Relaxed structures from a DFT study of gaseous SnMe2(CF3); name: dimethyl(trifluoromethyl)tin

They can include metastable forms and fragments. An ion may have rearranged or come apart. Learned potentials proposed many of the starting structures.

The neutral form of SnMe2(CF3) (3 C, 3 F, 6 H and 1 Sn atoms, doublet), relaxed in ωB97X-D3(BJ):
13
pbc="F F F"
Sn 0.711 -0.549 0.038
C -1.076 -1.721 0.191
H -1.059 -2.339 1.099
H -1.186 -2.371 -0.688
H -1.937 -1.035 0.237
C 0.852 0.873 1.635
H 1.725 1.525 1.495
H 0.934 0.361 2.604
H -0.061 1.489 1.627
F -0.697 1.565 -1.542
C 0.35 0.714 -1.751
F 1.409 1.495 -2.087
F 0.035 -0.006 -2.859

The cation of SnMe2(CF3) (3 C, 3 F, 6 H and 1 Sn atoms, charge +1, singlet), relaxed in ωB97X-D3(BJ):
13
pbc="F F F"
Sn 0.004 -0.082 0.152
C -1.226 -1.773 0.228
H -1.131 -2.282 1.196
H -0.952 -2.447 -0.598
H -2.267 -1.444 0.076
C 1.063 0.861 1.688
H 2.096 1.034 1.348
H 1.05 0.256 2.604
H 0.593 1.841 1.875
F -0.951 1.547 -2.081
C 0.176 0.859 -1.83
F 1.214 1.702 -1.879
F 0.331 -0.073 -2.779

The anion of SnMe2(CF3) (3 C, 3 F, 6 H and 1 Sn atoms, charge -1, singlet), relaxed in ωB97X-D3(BJ):
13
pbc="F F F"
Sn 0.548 1.196 -0.074
C -1.075 0.568 -1.444
H -1.444 -0.437 -1.179
H -0.733 0.551 -2.494
H -1.917 1.28 -1.375
C -0.505 0.505 1.749
H 0.175 0.457 2.616
H -0.946 -0.494 1.592
H -1.319 1.21 1.996
F 2.233 -0.999 -1.518
C 1.595 -0.832 -0.302
F 0.796 -1.953 -0.197
F 2.592 -1.052 0.63
